Relaxed structures from a DFT study of an O vacancy holding one H in amorphous Ga2O3

They can include metastable forms and reference structures, such as a clean host or a free molecule. Learned potentials proposed many of the starting structures, and made any amorphous part.

A periodic cell (Ga72HO107, charge +1), relaxed in r2SCAN:
180
Lattice="12.8044 0 0 0 12.8044 0 0 0 12.8044" pbc="T T T"
O 9.595 7.024 0.03
O 8.616 9.331 0.016
O 7.649 3.751 0.055
Ga 6.447 12.511 0.054
O 10.254 12.167 0.175
O 6.293 1.464 0.336
O 11.627 2.109 0.329
Ga 2.948 7.774 0.277
Ga 1.962 12.744 0.308
Ga 8.084 2.05 0.357
O 5.442 11.057 0.354
Ga 11.741 0.291 0.739
O 3.721 2.497 0.704
Ga 8.805 11.089 0.672
O 4.374 6.488 0.756
O 11.834 8.867 0.764
O 2.524 11.075 1.044
Ga 9.985 8.587 1.094
Ga 7.303 5.097 1.227
O 4.056 9.043 1.215
Ga 12.636 7.27 1.364
O 1.649 7.494 1.529
O 1.006 3.368 1.688
Ga 5.224 2.412 1.782
O 6.91 6.781 1.823
O 7.373 11.868 1.82
O 1.943 0.7 1.994
Ga 5.152 7.639 2.008
O 5.956 4.135 2.107
Ga 5.909 10.677 2.131
O 8.44 1.793 2.163
O 9.616 10.179 2.162
O 8.812 4.702 2.433
O 11.746 5.81 2.419
Ga 2.399 2.416 2.489
O 12.075 0.222 2.566
O 6.376 9.036 2.733
Ga 3.005 10.513 2.708
Ga 0.319 4.627 2.777
O 9.544 7.639 2.798
O 5.706 1.134 3.046
Ga 10.067 5.898 3.147
Ga 7.732 7.826 3.065
Ga 7.548 0.447 3.199
O 3.798 3.289 3.217
O 4.586 11.382 3.181
Ga 4.712 4.838 3.345
Ga 8.87 3.127 3.405
Ga 1.762 7.622 3.444
O 12.798 8.206 3.367
O 1.65 5.729 3.478
Ga 0.928 0.194 3.575
O 4.651 6.692 3.619
O 3.072 8.921 3.727
O 9.34 12.576 3.763
Ga 9.581 10.736 3.878
O 1.725 11.322 3.89
Ga 10.931 0.69 3.954
O 10.45 2.467 4.164
O 1.876 1.65 4.33
O 0.153 3.704 4.346
Ga 4.967 12.769 4.473
O 6.788 12.391 4.701
O 7.681 2.475 4.756
O 9.914 5.045 4.787
O 7.429 7.226 4.798
Ga 12.197 9.129 4.777
O 5.636 4.397 4.985
O 11.026 10.558 4.976
O 12.371 0.261 5.077
O 8.27 10.107 5.09
Ga 4.044 8.136 5.183
Ga 1.196 5.628 5.279
Ga 11.393 3.743 5.399
O 2.035 7.272 5.521
Ga 6.289 5.965 5.633
Ga 2.146 10.76 5.629
Ga 5.947 2.718 5.696
Ga 1.373 2.765 5.746
O 5.578 9.354 5.686
O 4.725 1.386 5.771
O 12.267 5.588 5.848
O 3.808 11.882 5.811
O 10.892 8.237 5.898
Ga 7.292 8.737 5.909
O 0.716 9.564 5.974
Ga 7.719 11.658 6.123
O 2.191 4.449 6.216
Ga 8.591 2.01 6.337
O 4.881 6.869 6.345
O 8.945 0.246 6.511
Ga 9.131 5.036 6.478
O 3.197 9.347 6.47
O 12.509 2.87 6.673
O 9.8 3.321 6.696
Ga 12.48 12.431 6.783
Ga 3.34 0.536 6.927
Ga 11.554 6.857 6.899
Ga 10.545 9.786 6.889
O 7.465 5.516 6.97
O 1.513 12.006 7.003
O 2.364 2.047 7.215
Ga 1.654 8.321 7.206
Ga 4.796 10.29 7.17
O 6.978 2.369 7.299
O 6.329 11.522 7.392
O 7.903 8.216 7.566
O 9.006 10.755 7.551
O 11.779 10.956 7.63
O 10.192 5.927 7.695
O 11.276 0.657 7.806
Ga 2.693 5.101 7.881
O 0.034 7.577 7.961
Ga 4.657 7.241 8.143
O 4.221 4.112 8.185
O 2.847 6.931 8.189
Ga 9.726 12.485 8.208
Ga 11.896 2.331 8.317
H 3.821 10.966 8.272
O 5.218 8.906 8.537
Ga 7.652 6.648 8.678
O 10.57 9.023 8.739
Ga 2.06 11.3 8.773
O 3.089 0.133 8.861
O 1.825 9.421 8.889
Ga 2.213 2.618 9.028
Ga 8.674 9.333 8.984
O 8.214 0.455 9.14
Ga 6.958 1.859 9.106
Ga 6.843 11.932 9.138
O 1.605 4.402 9.21
O 5.841 6.258 9.189
O 0.594 1.789 9.277
O 10.71 3.238 9.346
Ga 10.238 5.003 9.371
O 8.409 5.159 9.488
Ga 11.691 10.674 9.505
Ga 5.297 4.455 9.567
Ga 12.155 7.815 9.72
O 5.764 0.498 9.836
O 7.206 10.312 9.848
O 0.533 11.738 9.82
O 10.095 11.58 9.883
O 6.688 3.327 10.117
O 8.336 7.829 10.05
O 11.152 6.353 10.234
Ga 5.635 9.338 10.315
Ga 3.977 0.574 10.421
O 3.503 2.374 10.404
O 0.944 7.032 10.423
Ga 2.272 8.408 10.405
Ga 0.251 0.577 10.634
O 11.277 0.943 10.774
O 12.144 9.409 10.776
O 4.039 10.086 10.764
Ga 0.892 5.223 10.895
Ga 7.933 4.487 11.182
Ga 9.643 0 11.275
O 12.413 3.855 11.325
O 4.71 4.775 11.288
O 3.502 7.351 11.302
Ga 10.82 2.73 11.363
O 9.847 4.425 11.534
O 9.085 1.77 11.673
O 6.111 8.219 11.674
Ga 5.191 6.531 11.858
Ga 7.981 7.761 11.881
O 3.414 12.474 11.893
O 1.234 1.344 12.034
Ga 3.549 3.497 11.981
O 7.959 12.044 11.974
O 1.942 4.305 12.126
Ga 10.847 5.913 12.056
O 7.118 5.99 12.061
O 1.828 9.225 12.087
Ga 0.129 9.944 12.415
Ga 3.736 10.57 12.504
Ga 0.531 3.002 12.711
O 12.504 6.118 12.728
O 0.189 11.826 12.738

A periodic cell (Ga72HO107, charge +1), relaxed in HSE06:
180
Lattice="12.8044 0 0 0 12.8044 0 0 0 12.8044" pbc="T T T"
O 7.662 3.752 0.047
O 8.625 9.317 0.005
Ga 6.458 12.492 0.071
O 10.263 12.152 0.172
O 6.298 1.444 0.342
O 11.631 2.088 0.337
Ga 2.959 7.73 0.294
O 5.428 11.057 0.349
Ga 1.959 12.715 0.315
Ga 8.073 2.048 0.353
Ga 11.745 0.276 0.748
O 3.728 2.471 0.697
Ga 8.812 11.072 0.663
O 4.383 6.449 0.778
O 11.836 8.845 0.754
Ga 9.989 8.574 1.078
O 2.548 11.068 1.077
Ga 7.311 5.071 1.239
O 4.078 9.005 1.18
Ga 12.648 7.254 1.329
O 1.649 7.463 1.531
O 1.006 3.372 1.699
Ga 5.217 2.397 1.784
O 6.917 6.753 1.818
O 7.365 11.839 1.814
O 1.934 0.692 1.997
Ga 5.159 7.616 2.011
O 5.97 4.106 2.114
Ga 5.891 10.651 2.119
O 8.431 1.776 2.157
O 9.616 10.164 2.151
O 8.827 4.684 2.441
O 11.765 5.813 2.378
Ga 2.389 2.407 2.494
O 12.066 0.228 2.574
O 6.384 9.016 2.705
Ga 0.333 4.637 2.787
O 9.541 7.616 2.761
Ga 2.99 10.545 2.754
O 5.702 1.119 3.04
Ga 7.736 7.809 3.046
Ga 10.089 5.889 3.121
Ga 7.54 0.421 3.176
O 3.8 3.282 3.191
O 4.597 11.368 3.193
Ga 4.723 4.822 3.338
Ga 8.872 3.102 3.392
Ga 1.753 7.632 3.444
O -0.001 8.224 3.38
O 1.645 5.744 3.499
Ga 0.911 0.202 3.58
O 4.67 6.669 3.613
O 3.084 8.913 3.706
O 9.34 12.569 3.752
Ga 9.588 10.732 3.862
O 1.701 11.329 3.909
Ga 10.919 0.695 3.956
O 10.447 2.472 4.167
O 1.838 1.678 4.322
O 0.142 3.746 4.363
Ga 4.974 12.774 4.481
O 6.796 12.405 4.693
O 7.688 2.509 4.76
O 9.97 5.095 4.782
O 7.427 7.241 4.781
Ga 12.208 9.14 4.793
O 5.631 4.4 4.987
O 11.021 10.553 4.968
O 12.352 0.259 5.076
O 8.27 10.118 5.073
Ga 4.02 8.154 5.197
Ga 1.202 5.646 5.297
Ga 11.394 3.761 5.413
O 2.046 7.291 5.525
Ga 6.283 5.981 5.604
Ga 5.963 2.725 5.688
O 5.569 9.347 5.699
Ga 2.138 10.791 5.654
O 4.751 1.394 5.784
Ga 1.371 2.776 5.761
O 3.748 11.945 5.766
O 12.297 5.604 5.921
O 10.912 8.256 5.921
Ga 7.291 8.753 5.886
O 0.726 9.573 5.985
Ga 7.749 11.684 6.105
O 2.178 4.457 6.241
Ga 8.597 2.052 6.338
O 4.876 6.871 6.326
Ga 9.15 5.087 6.448
O 8.953 0.292 6.503
O 3.197 9.378 6.473
O 12.508 2.86 6.67
O 9.802 3.369 6.676
Ga 12.446 12.438 6.781
Ga 3.353 0.547 6.932
O 7.48 5.546 6.933
Ga 11.569 6.889 6.934
Ga 10.527 9.805 6.891
O 1.47 12.008 7.019
O 2.37 2.045 7.226
Ga 1.667 8.349 7.218
Ga 4.83 10.255 7.21
O 6.984 2.401 7.295
O 6.362 11.52 7.351
O 7.889 8.23 7.545
O 8.997 10.797 7.525
O 11.765 10.964 7.63
O 10.189 5.96 7.692
O 11.268 0.669 7.817
Ga 2.646 5.119 7.912
O 0.039 7.633 7.992
Ga 4.66 7.209 8.124
O 2.849 6.941 8.172
Ga 9.707 12.514 8.208
Ga 11.915 2.334 8.324
O 4.132 4.086 8.268
H 3.979 11.038 8.279
O 5.229 8.856 8.552
Ga 7.651 6.646 8.657
O 10.512 9.079 8.735
Ga 1.949 11.331 8.777
O 3.072 0.065 8.851
O 1.877 9.461 8.9
Ga 2.224 2.658 9.032
Ga 8.633 9.345 8.96
O 8.181 0.466 9.119
Ga 6.934 1.863 9.089
O 5.843 6.216 9.145
Ga 6.818 11.943 9.094
O 1.558 4.416 9.229
O 0.614 1.791 9.277
O 10.739 3.26 9.338
Ga 10.248 5.013 9.347
O 8.425 5.174 9.482
Ga 11.617 10.646 9.5
Ga 5.285 4.448 9.582
O 5.728 0.501 9.791
Ga 12.261 7.789 9.776
O 7.167 10.328 9.828
O 0.462 11.74 9.841
O 10.069 11.615 9.881
O 8.297 7.841 10.027
O 6.694 3.335 10.098
O 11.197 6.345 10.213
Ga 5.637 9.309 10.318
Ga 3.947 0.542 10.41
O 3.476 2.337 10.417
O 1.032 7.046 10.445
Ga 2.373 8.483 10.441
Ga 0.237 0.594 10.631
O 11.271 0.962 10.776
O 12.146 9.401 10.767
O 4.001 9.97 10.793
Ga 0.89 5.237 10.944
Ga 7.938 4.49 11.17
Ga 9.649 0.006 11.291
O 4.715 4.752 11.305
O 3.512 7.314 11.334
Ga 10.823 2.735 11.37
O 12.41 3.849 11.358
O 9.847 4.424 11.522
O 9.091 1.766 11.688
O 6.119 8.199 11.675
Ga 5.198 6.51 11.885
Ga 7.985 7.751 11.861
O 3.379 12.414 11.863
O 1.218 1.315 12.049
Ga 3.549 3.473 11.984
Ga 10.85 5.906 12.026
O 7.122 5.981 12.047
O 7.966 12.041 11.989
O 1.943 4.274 12.133
O 1.827 9.226 12.118
Ga 0.126 9.937 12.412
Ga 3.725 10.52 12.53
Ga 0.529 2.978 12.725
O 12.515 6.128 12.676
O 9.61 7.024 12.797
O 0.193 11.798 12.779
